Relaxed structures: Mo2Ga2C

A uniaxial stress strained Mo2Ga2C along [0001]. Positive strain is tensile. The atoms and the rest of the lattice relaxed, so that the only stress is the imposed one.

Mo2Ga2C (P63/mmc), relaxed in PBEsol (Quantum ESPRESSO):
{"group": "P6_3/mmc", "cell": {"a": 3.023, "c": 17.974}, "sites": [["C", "2a", 0, 0, 0], ["Ga", "4f", "1/3", "2/3", 0.6817], ["Mo", "4f", "1/3", "2/3", 0.0651]]}

Mo2Ga2C (P63/mmc), relaxed in optPBE-vdW (VASP):
{"group": "P6_3/mmc", "cell": {"a": 3.077, "c": 18.141}, "sites": [["C", "2a", 0, 0, 0], ["Ga", "4f", "1/3", "2/3", 0.6813], ["Mo", "4f", "1/3", "2/3", 0.0648]]}

Mo2Ga2C (P63/mmc), -1.6% uniaxial strain along [0001], relaxed in r2SCAN (VASP):
{"group": "P6_3/mmc", "cell": {"a": 3.068, "c": 17.686}, "sites": [["C", "2a", 0, 0, 0], ["Ga", "4f", "1/3", "2/3", 0.6817], ["Mo", "4f", "1/3", "2/3", 0.0651]]}

Mo2Ga2C (P63/mmc), -1.6% uniaxial strain along [0001], relaxed in PBEsol (Quantum ESPRESSO):
{"group": "P6_3/mmc", "cell": {"a": 3.04, "c": 17.686}, "sites": [["C", "2a", 0, 0, 0], ["Ga", "4f", "1/3", "2/3", 0.6817], ["Mo", "4f", "1/3", "2/3", 0.0651]]}

Mo2Ga2C (P63/mmc), -1.6% uniaxial strain along [0001], relaxed in optPBE-vdW (VASP):
{"group": "P6_3/mmc", "cell": {"a": 3.093, "c": 17.849}, "sites": [["C", "2a", 0, 0, 0], ["Ga", "4f", "1/3", "2/3", 0.6813], ["Mo", "4f", "1/3", "2/3", 0.0648]]}

Mo2Ga2C (P63/mmc), -0.8% uniaxial strain along [0001], relaxed in r2SCAN (VASP):
{"group": "P6_3/mmc", "cell": {"a": 3.06, "c": 17.83}, "sites": [["C", "2a", 0, 0, 0], ["Ga", "4f", "1/3", "2/3", 0.6817], ["Mo", "4f", "1/3", "2/3", 0.0651]]}

Mo2Ga2C (P63/mmc), -0.8% uniaxial strain along [0001], relaxed in PBEsol (Quantum ESPRESSO):
{"group": "P6_3/mmc", "cell": {"a": 3.031, "c": 17.829}, "sites": [["C", "2a", 0, 0, 0], ["Ga", "4f", "1/3", "2/3", 0.6817], ["Mo", "4f", "1/3", "2/3", 0.0651]]}

Mo2Ga2C (P63/mmc), -0.8% uniaxial strain along [0001], relaxed in optPBE-vdW (VASP):
{"group": "P6_3/mmc", "cell": {"a": 3.085, "c": 17.995}, "sites": [["C", "2a", 0, 0, 0], ["Ga", "4f", "1/3", "2/3", 0.6814], ["Mo", "4f", "1/3", "2/3", 0.0648]]}

Mo2Ga2C (P63/mmc), +0.8% uniaxial strain along [0001], relaxed in r2SCAN (VASP):
{"group": "P6_3/mmc", "cell": {"a": 3.043, "c": 18.117}, "sites": [["C", "2a", 0, 0, 0], ["Ga", "4f", "1/3", "2/3", 0.6817], ["Mo", "4f", "1/3", "2/3", 0.0652]]}

Mo2Ga2C (P63/mmc), +0.8% uniaxial strain along [0001], relaxed in PBEsol (Quantum ESPRESSO):
{"group": "P6_3/mmc", "cell": {"a": 3.014, "c": 18.117}, "sites": [["C", "2a", 0, 0, 0], ["Ga", "4f", "1/3", "2/3", 0.6817], ["Mo", "4f", "1/3", "2/3", 0.0652]]}

Mo2Ga2C (P63/mmc), +0.8% uniaxial strain along [0001], relaxed in optPBE-vdW (VASP):
{"group": "P6_3/mmc", "cell": {"a": 3.069, "c": 18.285}, "sites": [["C", "2a", 0, 0, 0], ["Ga", "4f", "1/3", "2/3", 0.6813], ["Mo", "4f", "1/3", "2/3", 0.0648]]}

Mo2Ga2C (P63/mmc), +1.6% uniaxial strain along [0001], relaxed in r2SCAN (VASP):
{"group": "P6_3/mmc", "cell": {"a": 3.033, "c": 18.261}, "sites": [["C", "2a", 0, 0, 0], ["Ga", "4f", "1/3", "2/3", 0.6817], ["Mo", "4f", "1/3", "2/3", 0.0653]]}

Mo2Ga2C (P63/mmc), +1.6% uniaxial strain along [0001], relaxed in PBEsol (Quantum ESPRESSO):
{"group": "P6_3/mmc", "cell": {"a": 3.004, "c": 18.261}, "sites": [["C", "2a", 0, 0, 0], ["Ga", "4f", "1/3", "2/3", 0.6818], ["Mo", "4f", "1/3", "2/3", 0.0653]]}

Mo2Ga2C (P63/mmc), +1.6% uniaxial strain along [0001], relaxed in optPBE-vdW (VASP):
{"group": "P6_3/mmc", "cell": {"a": 3.061, "c": 18.43}, "sites": [["C", "2a", 0, 0, 0], ["Ga", "4f", "1/3", "2/3", 0.6813], ["Mo", "4f", "1/3", "2/3", 0.0648]]}

Mo2Ga2C (P63/mmc), +1.6% uniaxial strain along [0001], other dimensions held, relaxed in r2SCAN (VASP):
{"group": "P6_3/mmc", "cell": {"a": 3.052, "c": 18.261}, "sites": [["C", "2a", 0, 0, 0], ["Ga", "4f", "1/3", "2/3", 0.6814], ["Mo", "4f", "1/3", "2/3", 0.0648]]}

Mo2Ga2C (P63/mmc), +1.6% uniaxial strain along [0001], other dimensions held, relaxed in PBEsol (Quantum ESPRESSO):
{"group": "P6_3/mmc", "cell": {"a": 3.023, "c": 18.261}, "sites": [["C", "2a", 0, 0, 0], ["Ga", "4f", "1/3", "2/3", 0.6814], ["Mo", "4f", "1/3", "2/3", 0.0647]]}

Mo2Ga2C (P63/mmc), +1.6% uniaxial strain along [0001], other dimensions held, relaxed in optPBE-vdW (VASP):
{"group": "P6_3/mmc", "cell": {"a": 3.077, "c": 18.43}, "sites": [["C", "2a", 0, 0, 0], ["Ga", "4f", "1/3", "2/3", 0.6811], ["Mo", "4f", "1/3", "2/3", 0.0644]]}
